Relaxed structures from a DFT study of a Si dangling bond (backed by three C) near the interface of Al2O3 on 4H-SiC(0001)

They can include metastable forms and reference structures, such as a clean host or a free molecule. Learned potentials proposed many of the starting structures, and made any amorphous part.

A reaction's end (Al50C75FH3O81Si75), relaxed in r2SCAN:
285
Lattice="11.0974 0 0 -0.4268 11.0892 0 0.2194 0.2714 24.2736" pbc="T T T"
C 8.168 0.784 0.12
C 10.316 3.067 0.22
C 7.304 3.734 0.211
C 4.271 4.426 0.173
C 6.474 6.643 0.221
C 0.427 8.195 0.204
C 5.575 9.616 0.178
C 0.047 0.078 0.292
C 5.164 1.504 0.312
C 3.419 7.501 0.277
C 8.666 8.901 0.26
C 2.578 10.464 0.283
C 2.203 2.324 0.375
C 1.282 5.224 0.375
C 9.449 5.967 0.425
Si 6.475 0.253 0.801
Si 8.596 2.508 0.79
Si 5.598 3.258 0.839
Si 4.729 6.177 0.764
Si 6.881 8.388 0.789
Si 0.448 1.828 0.882
Si 7.72 5.437 0.901
Si 1.693 7.004 0.865
Si 3.913 9.195 0.9
Si 0.862 9.884 0.882
Si 8.989 10.67 0.854
Si 3.481 1.06 0.98
Si 2.627 4.043 1
Si 9.904 7.687 0.986
Si 10.694 4.728 1.051
C 6.459 0.286 2.723
C 8.59 2.511 2.725
C 5.593 3.258 2.748
C 4.726 6.214 2.705
C 6.896 8.427 2.712
C 3.463 1.048 2.825
C 0.481 1.793 2.778
C 2.608 4.014 2.846
C 7.722 5.46 2.788
C 1.74 6.957 2.774
C 9.872 7.695 2.841
C 3.881 9.193 2.775
C 0.904 9.914 2.775
C 9.013 10.657 2.754
C 10.708 4.73 2.882
Si 1.746 0.547 3.417
Si 9.859 1.292 3.393
Si 6.883 2.018 3.364
Si 3.904 2.779 3.434
Si 8.986 4.224 3.433
Si 6.009 4.986 3.387
Si 3.037 5.749 3.415
Si 8.15 7.193 3.407
Si 5.176 7.937 3.358
Si 2.177 8.681 3.41
Si 10.289 9.43 3.417
Si 7.306 10.151 3.377
Si 4.335 10.9 3.411
Si 0.9 3.501 3.46
Si 0.051 6.468 3.461
C 1.751 0.547 5.306
C 9.861 1.293 5.295
C 6.874 2.021 5.275
C 3.894 2.769 5.317
C 0.904 3.501 5.336
C 8.998 4.237 5.32
C 6.012 4.988 5.288
C 3.036 5.734 5.309
C 0.049 6.463 5.337
C 8.15 7.201 5.301
C 5.169 7.939 5.271
C 2.181 8.679 5.304
C 10.291 9.43 5.305
C 7.302 10.152 5.279
C 4.319 10.898 5.299
Si 6.452 0.296 5.915
Si 3.462 1.039 5.926
Si 0.472 1.775 5.938
Si 8.572 2.514 5.929
Si 5.605 3.262 5.921
Si 2.613 4.004 5.939
Si 10.712 4.734 5.948
Si 7.72 5.479 5.928
Si 4.744 6.222 5.926
Si 1.757 6.957 5.947
Si 9.859 7.702 5.931
Si 6.871 8.432 5.921
Si 3.892 9.171 5.923
Si 0.902 9.91 5.933
Si 9.005 10.656 5.921
C 6.443 0.293 7.801
C 3.461 1.04 7.809
C 0.476 1.773 7.821
C 8.568 2.516 7.819
C 5.608 3.266 7.81
C 2.612 3.999 7.825
C 10.713 4.733 7.83
C 7.729 5.485 7.813
C 4.744 6.221 7.819
C 1.755 6.948 7.831
C 9.86 7.704 7.808
C 6.867 8.432 7.813
C 3.886 9.172 7.819
C 0.905 9.901 7.817
C 9.002 10.656 7.806
Si 8.137 0.786 8.444
Si 5.173 1.537 8.429
Si 2.188 2.271 8.449
Si 10.28 2.999 8.442
Si 4.323 4.49 8.442
Si 8.573 8.93 8.445
Si 10.719 11.129 8.439
Si 7.308 3.774 8.462
Si 1.326 5.221 8.465
Si 9.435 5.985 8.451
Si 6.454 6.707 8.464
Si 3.459 7.449 8.456
Si 0.469 8.175 8.455
Si 5.593 9.661 8.464
Si 2.606 10.41 8.454
C 8.116 0.781 10.339
C 5.172 1.55 10.3
C 10.268 2.985 10.323
C 4.323 4.488 10.342
C 9.449 6.001 10.322
C 0.477 8.162 10.349
C 8.567 8.936 10.323
C 10.723 11.115 10.323
C 2.195 2.276 10.358
C 7.317 3.795 10.379
C 1.325 5.203 10.371
C 6.45 6.7 10.362
C 3.452 7.441 10.358
C 5.581 9.656 10.37
C 2.606 10.42 10.358
Si 0.472 1.76 10.909
Si 8.552 2.502 10.906
Si 5.618 3.263 10.935
Si 10.684 4.726 10.949
Si 4.747 6.215 10.912
Si 8.993 10.655 10.917
Si 6.402 0.296 10.985
Si 3.485 1.061 10.962
Si 2.617 3.997 10.957
Si 7.781 5.538 11.048
Si 1.742 6.919 10.976
Si 9.852 7.721 10.969
Si 6.868 8.427 11.009
Si 3.874 9.167 10.966
Si 0.903 9.881 10.958
H 0.504 1.714 12.383
O 10.575 4.671 12.532
F 4.636 6.159 12.536
O 6.185 0.353 12.617
O 3.628 1.146 12.638
O 8.434 2.445 12.567
O 5.601 3.184 12.605
O 2.767 4 12.635
O 1.824 6.879 12.637
O 9.745 7.899 12.623
O 6.912 8.299 12.607
O 3.754 9.261 12.617
O 0.885 9.685 12.603
O 9.073 10.739 12.55
O 8 5.708 12.677
Al 4.253 10.832 13.486
Al 3.995 2.89 13.576
Al 8.112 7.436 13.566
Al 9.355 4.113 13.668
Al 2.006 8.489 13.684
Al 10.175 9.439 13.698
Al 9.573 1.053 13.757
Al 6.903 2.359 13.753
Al 2.605 5.449 13.912
O 10.333 2.631 14.136
O 10.5 11.133 14.405
O 7.968 1.03 14.609
O 5.133 1.928 14.637
O 7.738 3.771 14.596
O 8.699 8.923 14.622
O 2.716 10.159 14.603
O 3.939 4.386 14.738
O 2.883 7.107 14.734
O 0.468 8.748 14.778
O 2.055 1.72 14.861
O 1.282 4.582 14.945
Al 1.113 11.094 14.869
Al 0.719 2.837 15.045
O 9.767 5.235 15.057
O 5.166 10.444 15.131
O 7.627 6.829 15.245
Al 7.94 5.142 15.731
Al 6.689 11.178 15.777
Al 0.152 5.511 15.965
Al 3.831 9.618 16.064
Al 8.151 8.392 16.225
Al 4.744 1.392 16.259
Al 4.445 4.409 16.421
Al 2.846 7.174 16.491
O 10.973 2.404 16.625
O 0.984 6.9 16.643
Al 0.379 8.627 16.604
O 0.6 10.698 16.609
O 6.236 4.393 16.758
O 4.536 8.009 16.829
O 6.405 1.386 16.893
O 2.317 8.896 16.851
O 7.37 10.019 16.904
O 3.482 11.127 17.024
O 4.059 2.789 17.143
O 9.708 8.471 17.151
O 8.879 5.066 17.321
O 3.259 5.546 17.269
Al 0.241 0.959 17.559
O 0.346 4.715 17.626
Al 6.857 2.955 17.688
Al 10.041 3.579 17.739
O 7.295 7.451 17.721
Al 1.929 10.457 17.852
O 8.536 2.624 18.076
Al 5.631 7.782 18.208
O 1.853 1.116 18.374
Al 1.874 5.186 18.406
Al 8.644 6.478 18.361
O 9.667 11.231 18.54
Al 3.283 2.134 18.586
O 0.583 9.079 18.615
Al 7.122 10.317 18.685
O 5.545 9.485 18.892
Al 9.901 9.081 18.974
O 10.636 2.624 19.225
O 2.379 3.574 19.204
Al 9.154 1.468 19.393
O 6.168 3.461 19.354
O 9.824 7.244 19.42
O 2.694 10.012 19.353
O 4.604 1.193 19.475
O 5.361 6.461 19.516
O 7.371 0.818 19.553
O 8.19 9.306 19.612
O 1.691 6.447 19.68
Al 4.308 10.474 19.672
O 8.136 5.511 19.769
Al 1.783 8.427 19.828
Al 6.476 5.117 19.942
Al 1.013 2.845 20.108
Al 5.928 2.047 20.449
O 3.385 8.137 20.599
Al 9.434 6.289 20.923
O 1.519 1.371 21.036
O 10.208 9.702 20.951
Al 4.425 6.894 21.058
O 9.62 1.166 21.197
O 0.676 4.185 21.184
Al 1.504 5.818 21.425
Al 8.518 9.187 21.407
O 4.515 10.333 21.437
Al 11.158 0.266 21.485
O 1.368 9.09 21.517
O 4.425 2.56 21.601
O 3.42 5.474 21.6
O 11.022 6.847 21.735
O 8.282 7.398 21.711
O 7.207 2.34 21.791
O 6.445 5.147 21.782
O 5.729 7.882 21.854
O 9.249 4.691 22.017
Al 3.027 9.334 22.038
O 7.271 10.363 21.966
Al 2.986 1.443 22.122
Al 8.264 0.945 22.378
Al 7.657 3.957 22.519
Al -0.006 8.527 22.525
Al 5.755 9.601 22.485
Al 3.937 4.066 22.613
Al 6.883 6.786 22.567
Al 10.844 4.2 22.733
O 2.752 10.961 23.031
O 0.385 0.353 23.14
O 3.515 8.04 23.122
O 9.364 9.148 23.118
O 2.601 2.818 23.173
O 1.227 5.255 23.219
H 5.359 1.768 23.492
H 9.721 6.286 23.611

A reaction's end (Al50C75FH4O81Si75, net moment 1 μB), relaxed in HSE06:
286
Lattice="11.0974 0 0 -0.4268 11.0892 0 0.2194 0.2714 24.2736" pbc="T T T"
C 8.166 0.784 0.126
C 10.316 3.068 0.219
C 7.305 3.734 0.215
C 4.272 4.426 0.181
C 6.475 6.644 0.23
C 0.425 8.195 0.209
C 5.574 9.615 0.185
C 0.045 0.076 0.292
C 5.164 1.505 0.321
C 3.419 7.504 0.277
C 8.667 8.9 0.254
C 2.577 10.466 0.274
C 2.206 2.323 0.371
C 1.28 5.221 0.361
C 9.449 5.966 0.427
Si 6.474 0.253 0.807
Si 8.597 2.508 0.792
Si 5.598 3.258 0.846
Si 4.728 6.179 0.769
Si 6.883 8.39 0.794
Si 0.449 1.827 0.882
Si 7.721 5.437 0.905
Si 1.692 7.002 0.864
Si 3.909 9.198 0.904
Si 0.863 9.886 0.886
Si 8.989 10.668 0.858
Si 3.48 1.06 0.986
Si 2.625 4.043 1
Si 10.695 4.727 1.049
Si 9.903 7.688 0.989
C 6.46 0.287 2.726
C 8.592 2.511 2.724
C 4.726 6.215 2.706
C 6.897 8.429 2.714
C 3.463 1.049 2.829
C 0.482 1.793 2.776
C 5.595 3.26 2.751
C 2.608 4.015 2.846
C 7.724 5.461 2.789
C 1.74 6.957 2.772
C 9.872 7.696 2.843
C 3.88 9.196 2.778
C 0.905 9.915 2.777
C 9.013 10.657 2.756
C 10.709 4.731 2.881
Si 1.747 0.548 3.416
Si 9.861 1.293 3.391
Si 6.884 2.018 3.363
Si 3.904 2.78 3.432
Si 8.988 4.224 3.429
Si 6.009 4.987 3.385
Si 3.037 5.75 3.411
Si 8.151 7.195 3.404
Si 5.176 7.939 3.354
Si 2.177 8.681 3.407
Si 10.29 9.431 3.415
Si 7.307 10.153 3.375
Si 4.335 10.902 3.411
Si 0.901 3.501 3.457
Si 0.051 6.468 3.456
C 1.753 0.549 5.304
C 9.864 1.294 5.292
C 6.877 2.023 5.271
C 3.896 2.772 5.313
C 0.905 3.502 5.331
C 9 4.237 5.314
C 6.013 4.99 5.282
C 3.037 5.736 5.303
C 0.05 6.465 5.332
C 8.151 7.204 5.295
C 5.17 7.943 5.264
C 2.181 8.68 5.3
C 10.291 9.433 5.302
C 7.303 10.156 5.275
C 4.32 10.901 5.297
Si 6.454 0.299 5.909
Si 3.464 1.044 5.92
Si 0.474 1.777 5.933
Si 8.574 2.514 5.922
Si 5.608 3.264 5.913
Si 2.614 4.006 5.931
Si 10.713 4.735 5.939
Si 7.722 5.48 5.915
Si 4.745 6.225 5.914
Si 1.757 6.958 5.937
Si 9.859 7.705 5.922
Si 6.872 8.436 5.909
Si 3.892 9.174 5.914
Si 0.903 9.912 5.925
Si 9.005 10.658 5.915
C 6.443 0.296 7.795
C 3.463 1.048 7.803
C 0.48 1.776 7.817
C 8.571 2.516 7.81
C 5.613 3.269 7.801
C 2.613 4.004 7.816
C 10.715 4.735 7.821
C 7.734 5.487 7.796
C 4.746 6.225 7.803
C 1.755 6.949 7.819
C 9.861 7.708 7.8
C 6.868 8.437 7.798
C 3.885 9.178 7.809
C 0.906 9.906 7.808
C 9.002 10.66 7.802
Si 8.136 0.79 8.438
Si 5.175 1.54 8.421
Si 2.192 2.278 8.445
Si 10.281 3.001 8.432
Si 7.316 3.778 8.445
Si 4.326 4.496 8.425
Si 9.438 5.987 8.434
Si 6.457 6.71 8.438
Si 3.46 7.451 8.439
Si 0.473 8.179 8.442
Si 8.573 8.932 8.431
Si 5.592 9.662 8.446
Si 2.605 10.42 8.444
Si 10.72 11.133 8.429
Si 1.328 5.225 8.454
C 8.108 0.784 10.336
C 5.178 1.554 10.294
C 10.268 2.987 10.311
C 4.328 4.485 10.32
C 9.458 6.005 10.304
C 6.469 6.708 10.327
C 3.444 7.451 10.334
C 0.481 8.168 10.334
C 8.566 8.939 10.316
C 2.601 10.44 10.346
C 10.722 11.119 10.309
C 2.197 2.287 10.356
C 7.33 3.805 10.357
C 1.327 5.209 10.359
C 5.577 9.649 10.352
Si 0.472 1.764 10.895
Si 8.552 2.506 10.898
Si 5.633 3.273 10.899
Si 2.627 4.011 10.944
Si 10.687 4.728 10.931
Si 4.756 6.223 10.915
Si 9.859 7.724 10.945
Si 3.857 9.175 10.931
Si 0.9 9.887 10.946
Si 8.993 10.663 10.9
Si 6.391 0.286 10.98
Si 3.49 1.081 10.966
Si 7.789 5.548 11.021
Si 1.747 6.925 10.96
Si 6.867 8.422 10.966
H 0.496 1.712 12.368
O 10.575 4.675 12.514
O 9.069 10.741 12.532
O 6.144 0.278 12.604
O 3.649 1.186 12.646
O 8.439 2.448 12.559
O 5.647 3.225 12.565
O 2.798 4.038 12.622
O 7.997 5.74 12.643
O 1.83 6.885 12.62
O 9.752 7.903 12.6
O 6.912 8.274 12.593
O 3.71 9.272 12.574
O 0.87 9.685 12.588
Al 4.084 2.988 13.545
Al 4.195 10.828 13.46
Al 8.18 7.401 13.553
H 5.912 8.359 13.593
Al 9.562 1.053 13.741
Al 9.404 4.094 13.678
Al 2.004 8.486 13.677
Al 10.163 9.456 13.677
Al 6.919 2.427 13.782
Al 2.545 5.434 13.942
O 10.351 2.611 14.125
F 5.402 8.344 14.445
O 10.46 11.123 14.409
O 7.96 1.056 14.598
O 7.782 3.805 14.583
O 8.697 8.91 14.594
O 2.72 10.126 14.591
O 5.213 2.119 14.656
O 3.948 4.453 14.713
O 2.818 7.084 14.738
O 0.469 8.809 14.776
O 2.01 1.632 14.917
Al 1.066 11.017 14.899
O 1.28 4.529 14.967
Al 0.715 2.779 15.074
O 9.807 5.211 15.059
O 7.702 6.812 15.233
O 5.048 10.746 15.225
Al 7.996 5.144 15.738
Al 6.699 11.253 15.812
Al 0.167 5.473 16
Al 3.81 9.636 16.08
Al 4.779 1.329 16.189
Al 8.14 8.392 16.206
Al 4.458 4.381 16.401
Al 2.826 7.173 16.497
O 10.936 2.393 16.64
O 0.956 6.898 16.633
Al 0.36 8.624 16.607
O 0.55 10.677 16.644
O 6.248 4.397 16.764
O 2.276 8.901 16.834
O 6.421 1.419 16.926
O 4.475 8.036 16.9
O 7.349 10.03 16.883
O 4.066 2.753 17.093
O 3.433 11.143 17.067
O 9.689 8.47 17.153
O 8.92 5.086 17.326
O 3.257 5.529 17.255
Al 0.213 0.955 17.584
O 0.376 4.69 17.649
Al 6.848 2.976 17.716
O 7.276 7.456 17.701
Al 10.05 3.577 17.771
Al 1.897 10.44 17.872
O 8.531 2.663 18.126
Al 5.621 7.794 18.224
O 1.82 1.099 18.404
Al 1.913 5.145 18.422
Al 8.635 6.499 18.357
Al 3.294 2.077 18.524
O 9.625 11.228 18.544
O 0.572 9.064 18.636
Al 7.13 10.326 18.684
O 5.555 9.496 18.904
Al 9.89 9.075 18.981
O 10.651 2.598 19.234
O 2.41 3.53 19.191
Al 9.144 1.471 19.414
O 6.155 3.472 19.375
O 9.814 7.248 19.424
O 2.69 9.984 19.358
O 4.601 1.185 19.487
O 5.359 6.468 19.53
O 7.374 0.82 19.562
O 8.184 9.302 19.616
O 1.705 6.418 19.683
Al 4.3 10.469 19.674
O 8.126 5.526 19.76
Al 1.776 8.413 19.845
Al 6.472 5.126 19.954
Al 1.043 2.811 20.1
Al 5.915 2.052 20.457
O 3.37 8.118 20.623
Al 9.427 6.292 20.921
O 10.2 9.701 20.965
O 1.521 1.354 21.063
Al 4.423 6.888 21.073
O 9.617 1.162 21.212
O 0.697 4.156 21.186
Al 1.508 5.797 21.422
Al 8.511 9.187 21.413
O 4.501 10.32 21.442
Al 11.152 0.261 21.503
O 1.362 9.084 21.529
O 4.426 2.548 21.622
O 3.426 5.463 21.613
O 11.024 6.835 21.729
O 8.28 7.397 21.716
O 7.205 2.34 21.795
O 6.452 5.148 21.79
O 5.726 7.874 21.865
O 9.253 4.688 22.009
Al 3.021 9.324 22.046
O 7.262 10.357 21.975
Al 2.993 1.435 22.134
Al 8.254 0.941 22.383
Al 7.662 3.956 22.521
Al -0.014 8.52 22.53
Al 5.744 9.594 22.492
Al 3.941 4.056 22.625
Al 6.886 6.784 22.576
Al 10.847 4.198 22.726
O 3.528 8.051 23.141
O 9.353 9.135 23.131
O 2.755 10.956 23.051
O 0.373 0.329 23.155
O 2.611 2.807 23.192
O 1.224 5.253 23.222
H 5.359 1.773 23.501
H 9.721 6.282 23.613

A reaction's end (Al50C75FH4O81Si75, net moment 1 μB), relaxed in HSE06:
286
Lattice="11.0974 0 0 -0.4268 11.0892 0 0.2194 0.2714 24.2736" pbc="T T T"
C 8.165 0.788 0.125
C 10.314 3.073 0.225
C 7.302 3.737 0.218
C 4.27 4.429 0.183
C 6.474 6.647 0.229
C 0.424 8.199 0.209
C 5.575 9.618 0.186
C 0.044 0.081 0.29
C 5.162 1.509 0.322
C 3.418 7.508 0.279
C 8.666 8.903 0.256
C 2.576 10.471 0.273
C 2.204 2.328 0.373
C 1.279 5.227 0.369
C 9.448 5.97 0.431
Si 6.473 0.256 0.809
Si 8.595 2.512 0.796
Si 5.596 3.261 0.85
Si 4.727 6.183 0.772
Si 6.882 8.392 0.797
Si 0.448 1.831 0.884
Si 7.719 5.44 0.908
Si 1.691 7.007 0.869
Si 3.909 9.202 0.906
Si 0.862 9.89 0.886
Si 8.988 10.672 0.859
Si 3.478 1.063 0.987
Si 2.624 4.047 1.004
Si 9.902 7.691 0.991
Si 10.694 4.732 1.057
C 6.458 0.289 2.728
C 8.589 2.514 2.727
C 4.725 6.218 2.709
C 6.895 8.431 2.716
C 3.462 1.051 2.83
C 0.48 1.796 2.778
C 5.592 3.262 2.754
C 2.606 4.018 2.85
C 7.721 5.463 2.793
C 1.739 6.96 2.775
C 9.87 7.699 2.845
C 3.879 9.198 2.78
C 0.904 9.917 2.777
C 9.011 10.66 2.757
C 10.707 4.734 2.887
Si 1.745 0.55 3.418
Si 9.858 1.295 3.394
Si 6.882 2.021 3.366
Si 3.902 2.782 3.436
Si 8.985 4.227 3.434
Si 6.007 4.99 3.39
Si 3.036 5.753 3.417
Si 8.149 7.197 3.409
Si 5.175 7.941 3.36
Si 2.176 8.684 3.411
Si 10.289 9.434 3.418
Si 7.305 10.154 3.378
Si 4.333 10.903 3.414
Si 0.899 3.503 3.461
Si 0.05 6.471 3.462
C 1.75 0.55 5.305
C 9.86 1.296 5.293
C 6.873 2.025 5.273
C 3.893 2.773 5.318
C 0.903 3.504 5.335
C 8.997 4.24 5.319
C 6.011 4.992 5.288
C 3.035 5.737 5.309
C 0.049 6.467 5.336
C 8.148 7.205 5.3
C 5.168 7.943 5.27
C 2.18 8.681 5.304
C 10.29 9.434 5.304
C 7.301 10.156 5.279
C 4.318 10.901 5.3
Si 6.452 0.3 5.911
Si 3.461 1.042 5.924
Si 0.471 1.777 5.935
Si 8.57 2.517 5.926
Si 5.605 3.266 5.919
Si 2.612 4.008 5.937
Si 10.711 4.737 5.944
Si 7.719 5.481 5.924
Si 4.742 6.226 5.925
Si 1.756 6.959 5.944
Si 9.858 7.705 5.926
Si 6.869 8.436 5.918
Si 3.89 9.174 5.921
Si 0.901 9.913 5.93
Si 9.003 10.659 5.917
C 6.442 0.299 7.794
C 3.46 1.043 7.805
C 0.475 1.776 7.815
C 8.566 2.519 7.814
C 5.608 3.27 7.806
C 2.611 4.003 7.821
C 10.712 4.736 7.825
C 7.729 5.488 7.807
C 4.742 6.225 7.816
C 1.753 6.95 7.826
C 9.859 7.707 7.802
C 6.865 8.436 7.809
C 3.884 9.175 7.816
C 0.905 9.905 7.812
C 9.001 10.66 7.801
Si 8.136 0.79 8.437
Si 5.172 1.541 8.421
Si 2.187 2.275 8.442
Si 10.279 3.002 8.432
Si 4.322 4.494 8.439
Si 9.434 5.988 8.442
Si 0.469 8.179 8.447
Si 8.573 8.933 8.435
Si 10.719 11.132 8.43
Si 7.308 3.778 8.457
Si 1.324 5.224 8.462
Si 6.452 6.709 8.455
Si 3.456 7.452 8.452
Si 5.591 9.668 8.454
Si 2.606 10.413 8.452
C 8.114 0.785 10.333
C 5.17 1.557 10.29
C 2.193 2.28 10.345
C 10.267 2.987 10.309
C 4.324 4.496 10.332
C 9.45 6.005 10.311
C 0.476 8.166 10.337
C 8.568 8.939 10.31
C 10.724 11.117 10.31
C 7.319 3.801 10.375
C 1.321 5.205 10.369
C 6.455 6.701 10.35
C 3.441 7.443 10.351
C 5.584 9.67 10.355
C 2.609 10.421 10.353
Si 3.482 1.066 10.948
Si 0.47 1.762 10.892
Si 8.554 2.505 10.895
Si 5.617 3.269 10.923
Si 2.619 3.999 10.948
Si 10.678 4.725 10.938
Si 4.744 6.233 10.925
Si 0.903 9.883 10.947
Si 8.996 10.658 10.903
Si 6.398 0.305 10.975
Si 7.784 5.547 11.036
Si 1.738 6.924 10.968
Si 9.854 7.726 10.953
Si 6.867 8.432 10.983
Si 3.884 9.162 10.972
H 5.268 7.953 12.185
H 0.497 1.717 12.366
O 10.547 4.657 12.517
F 4.582 6.011 12.546
O 9.082 10.737 12.536
O 6.173 0.363 12.606
O 3.619 1.17 12.622
O 8.443 2.44 12.557
O 5.61 3.177 12.594
O 2.762 3.989 12.626
O 1.826 6.893 12.627
O 9.759 7.898 12.607
O 6.979 8.347 12.597
O 3.701 9.32 12.621
O 0.872 9.685 12.591
O 7.982 5.742 12.659
Al 4.232 10.889 13.498
Al 4.008 2.895 13.552
Al 8.151 7.422 13.559
Al 6.91 2.344 13.731
Al 9.369 4.07 13.671
Al 2.012 8.503 13.67
Al 10.185 9.439 13.679
Al 9.572 1.035 13.751
Al 2.614 5.435 13.904
O 10.341 2.603 14.135
O 10.484 11.116 14.411
O 7.961 1.02 14.596
O 5.111 1.897 14.616
O 7.742 3.763 14.577
O 8.726 8.899 14.617
O 2.715 10.169 14.617
O 3.937 4.364 14.736
O 2.887 7.098 14.722
O 0.487 8.779 14.775
O 2.031 1.678 14.887
O 1.287 4.559 14.938
Al 1.091 11.057 14.887
Al 0.72 2.811 15.054
O 9.778 5.196 15.057
O 5.154 10.456 15.142
O 7.652 6.818 15.237
Al 7.963 5.13 15.717
Al 6.683 11.182 15.777
Al 0.163 5.486 15.961
Al 3.82 9.619 16.069
Al 4.737 1.373 16.25
Al 8.164 8.385 16.219
Al 4.44 4.388 16.418
Al 2.841 7.165 16.478
O 10.968 2.397 16.635
O 0.977 6.894 16.614
Al 0.38 8.622 16.599
O 0.585 10.68 16.63
O 6.228 4.372 16.753
O 4.527 8.009 16.83
O 6.401 1.389 16.883
O 2.309 8.885 16.851
O 7.374 10.017 16.894
O 3.477 11.119 17.04
O 4.053 2.77 17.141
O 9.714 8.464 17.154
O 8.88 5.064 17.318
O 3.253 5.535 17.261
Al 0.238 0.953 17.57
O 0.35 4.71 17.625
Al 6.853 2.949 17.692
Al 10.042 3.574 17.744
O 7.294 7.452 17.711
Al 1.921 10.441 17.863
O 8.534 2.627 18.083
Al 5.631 7.785 18.203
O 1.847 1.098 18.389
Al 1.879 5.17 18.41
Al 8.638 6.474 18.359
O 9.66 11.232 18.544
Al 3.279 2.111 18.583
O 0.584 9.065 18.63
Al 7.132 10.314 18.68
O 5.552 9.484 18.891
Al 9.902 9.064 18.976
O 10.634 2.622 19.232
O 2.375 3.556 19.203
Al 9.151 1.463 19.396
O 6.165 3.462 19.36
O 9.816 7.237 19.42
O 2.7 9.991 19.355
O 7.375 0.814 19.545
O 4.602 1.187 19.487
O 5.363 6.461 19.516
O 8.198 9.308 19.614
O 1.695 6.43 19.683
Al 4.311 10.466 19.676
O 8.132 5.512 19.767
Al 1.783 8.418 19.842
Al 6.475 5.117 19.948
Al 1.01 2.839 20.118
Al 5.918 2.053 20.456
O 3.378 8.122 20.616
Al 9.427 6.291 20.925
O 10.209 9.696 20.972
O 1.513 1.371 21.055
Al 4.428 6.886 21.061
O 9.614 1.159 21.202
O 0.677 4.178 21.198
Al 1.503 5.81 21.428
Al 8.515 9.188 21.414
O 4.509 10.32 21.441
Al 11.149 0.264 21.499
O 1.37 9.082 21.527
O 4.418 2.556 21.612
O 3.422 5.47 21.609
O 11.019 6.842 21.734
O 8.277 7.4 21.712
O 7.203 2.34 21.792
O 6.445 5.146 21.784
O 5.726 7.872 21.86
O 9.244 4.696 22.02
Al 3.027 9.326 22.046
O 7.263 10.358 21.971
Al 2.984 1.442 22.135
Al 8.255 0.941 22.382
Al 7.655 3.957 22.524
Al -0.014 8.528 22.529
Al 5.748 9.591 22.494
Al 3.938 4.064 22.625
Al 6.885 6.784 22.574
Al 10.837 4.218 22.742
O 2.756 10.961 23.047
O 3.531 8.056 23.143
O 9.35 9.138 23.133
O 0.375 0.338 23.151
O 2.608 2.813 23.192
O 1.224 5.263 23.229
H 5.357 1.776 23.502
H 9.719 6.289 23.617
